Relaxed surfaces of NiRh2Te2 (Ibam)

Miller indices refer to the conventional cell with roughly a = 6.4 Å, b = 10.9 Å, c = 5.1 Å. A slab's termination, or an adsorbate's site, needn't be the most stable one. Unless it was free, the lattice is the bulk crystal's, which may come from another functional.

A (010) slab with O added as an adsorbate (4 Ni, 1 O, 8 Rh and 8 Te atoms), relaxed in RPBE with the first 10 atoms held:
21
Lattice="5.1399 0 0 0 6.428 0 0 0 23.0605" pbc="T T F"
Te 0 1.553 5.862
Te 2.57 4.875 5.862
Rh 2.57 2.323 6.53
Rh 0 4.105 6.53
Ni 1.285 0 7.506
Ni 3.855 0 7.506
Rh 0 2.304 8.709
Rh 2.57 4.124 8.709
Te 2.57 1.512 9.165
Te 0 4.916 9.165
Te 0.012 1.714 11.376
Te 2.578 4.688 11.401
Rh 2.575 0.876 11.817
Rh 5.1 5.549 11.888
Ni 3.843 3.141 13.144
Ni 1.362 3.289 13.107
Rh 0.23 0.96 13.987
Rh 2.569 5.757 14.097
Te 5.139 4.883 14.635
O 1.311 2.427 14.9
Te 3.17 1.541 15.23

A (010) slab with O added as an adsorbate (4 Ni, 1 O, 8 Rh and 8 Te atoms), relaxed in RPBE with the first 10 atoms held:
21
Lattice="5.1399 0 0 0 6.428 0 0 0 23.0605" pbc="T T F"
Te 0 1.553 5.862
Te 2.57 4.875 5.862
Rh 2.57 2.323 6.53
Rh 0 4.105 6.53
Ni 1.285 0 7.506
Ni 3.855 0 7.506
Rh 0 2.304 8.709
Rh 2.57 4.124 8.709
Te 2.57 1.512 9.165
Te 0 4.916 9.165
Te 0 1.692 11.427
Te 2.57 4.693 11.397
Rh 2.57 0.854 11.809
Rh 0 5.522 11.846
Ni 1.288 3.23 13.088
Ni 3.852 3.23 13.088
Rh 0 0.926 14.05
Rh 2.57 5.591 14.057
Te 2.57 1.681 14.712
Te 0 4.799 14.702
O 2.57 2.184 16.488

A (010) slab with O added as an adsorbate (4 Ni, 1 O, 8 Rh and 8 Te atoms), relaxed in RPBE with the first 10 atoms held:
21
Lattice="5.1399 0 0 0 6.428 0 0 0 23.0605" pbc="T T F"
Te 0 1.553 5.862
Te 2.57 4.875 5.862
Rh 2.57 2.323 6.53
Rh 0 4.105 6.53
Ni 1.285 0 7.506
Ni 3.855 0 7.506
Rh 0 2.304 8.709
Rh 2.57 4.124 8.709
Te 2.57 1.512 9.165
Te 0 4.916 9.165
Te 5.102 1.677 11.364
Te 2.596 4.752 11.388
Rh 2.59 0.919 11.868
Rh 0.083 5.552 11.981
Ni 1.225 3.155 12.922
Ni 3.786 3.289 13.109
Rh 4.852 0.95 14.086
Rh 2.145 5.578 14.062
Te 2.294 1.725 14.694
Te 0.106 4.277 14.953
O 3.982 5.87 15.228

A (010) slab (4 Ni, 8 Rh and 8 Te atoms), relaxed in RPBE with the first 10 atoms held:
20
Lattice="5.1399 0 0 0 6.428 0 0 0 23.0605" pbc="T T F"
Te 0 1.553 5.862
Te 2.57 4.875 5.862
Rh 2.57 2.323 6.53
Rh 0 4.105 6.53
Ni 1.285 0 7.506
Ni 3.855 0 7.506
Rh 0 2.304 8.709
Rh 2.57 4.124 8.709
Te 2.57 1.512 9.165
Te 0 4.916 9.165
Te 0.003 1.699 11.398
Te 2.57 4.727 11.399
Rh 2.571 0.909 11.853
Rh 5.137 5.516 11.852
Ni 1.283 3.211 13.059
Ni 3.853 3.21 13.058
Rh 5.135 0.889 14.032
Rh 2.57 5.532 14.033
Te 2.567 1.653 14.701
Te 0.001 4.768 14.7

A (010) slab with OH added as an adsorbate (1 H, 4 Ni, 1 O, 8 Rh and 8 Te atoms), relaxed in RPBE with the first 10 atoms held:
22
Lattice="5.1399 0 0 0 6.428 0 0 0 23.0605" pbc="T T F"
Te 0 1.553 5.862
Te 2.57 4.875 5.862
Rh 2.57 2.323 6.53
Rh 0 4.105 6.53
Ni 1.285 0 7.506
Ni 3.855 0 7.506
Rh 0 2.304 8.709
Rh 2.57 4.124 8.709
Te 2.57 1.512 9.165
Te 0 4.916 9.165
Te 0 1.685 11.39
Te 2.57 4.734 11.391
Rh 0.001 5.517 11.86
Rh 2.57 0.892 11.956
Ni 1.277 3.222 13.017
Ni 3.862 3.223 13.018
Rh 0.001 0.901 14.025
Rh 2.568 5.532 14.116
Te 2.571 1.685 14.664
Te 5.139 4.764 14.678
O 2.572 4.688 16.06
H 2.56 5.427 16.693

A (010) slab with OH added as an adsorbate (1 H, 4 Ni, 1 O, 8 Rh and 8 Te atoms), relaxed in RPBE with the first 10 atoms held:
22
Lattice="5.1399 0 0 0 6.428 0 0 0 23.0605" pbc="T T F"
Te 0 1.553 5.862
Te 2.57 4.875 5.862
Rh 2.57 2.323 6.53
Rh 0 4.105 6.53
Ni 1.285 0 7.506
Ni 3.855 0 7.506
Rh 0 2.304 8.709
Rh 2.57 4.124 8.709
Te 2.57 1.512 9.165
Te 0 4.916 9.165
Te 5.139 1.684 11.416
Te 2.57 4.692 11.401
Rh 2.568 0.85 11.814
Rh 0 5.507 11.852
Ni 1.283 3.226 13.087
Ni 3.856 3.225 13.087
Rh 0.003 0.886 14.096
Rh 2.569 5.55 14.086
Te 2.576 1.639 14.619
Te 5.138 4.765 14.725
O 2.683 2.185 16.608
H 1.775 2.179 16.968

A (010) slab (6 Ni, 12 Rh and 12 Te atoms), relaxed in r2SCAN:
30
Lattice="5.0754 0 0 0 6.337 0 0 0 28.3054" pbc="T T F"
Te 0 1.528 7.12
Te 2.538 4.809 7.12
Rh 2.538 2.286 7.762
Rh 0 4.051 7.762
Ni 1.269 0 8.719
Ni 3.807 0 8.719
Rh 0 2.26 9.934
Rh 2.538 4.077 9.934
Te 2.538 1.488 10.324
Te 0 4.849 10.324
Te 0 1.686 12.559
Te 2.538 4.651 12.559
Rh 2.538 0.848 12.984
Rh 0 5.489 12.984
Ni 1.269 3.168 14.153
Ni 3.807 3.168 14.153
Rh 0 0.848 15.321
Rh 2.538 5.489 15.321
Te 2.538 1.686 15.746
Te 0 4.651 15.746
Te 0 1.488 17.982
Te 2.538 4.849 17.982
Rh 2.538 2.26 18.371
Rh 0 4.077 18.371
Ni 1.269 0 19.586
Ni 3.807 0 19.586
Rh 0 2.286 20.543
Rh 2.538 4.051 20.543
Te 2.538 1.528 21.185
Te 0 4.809 21.185
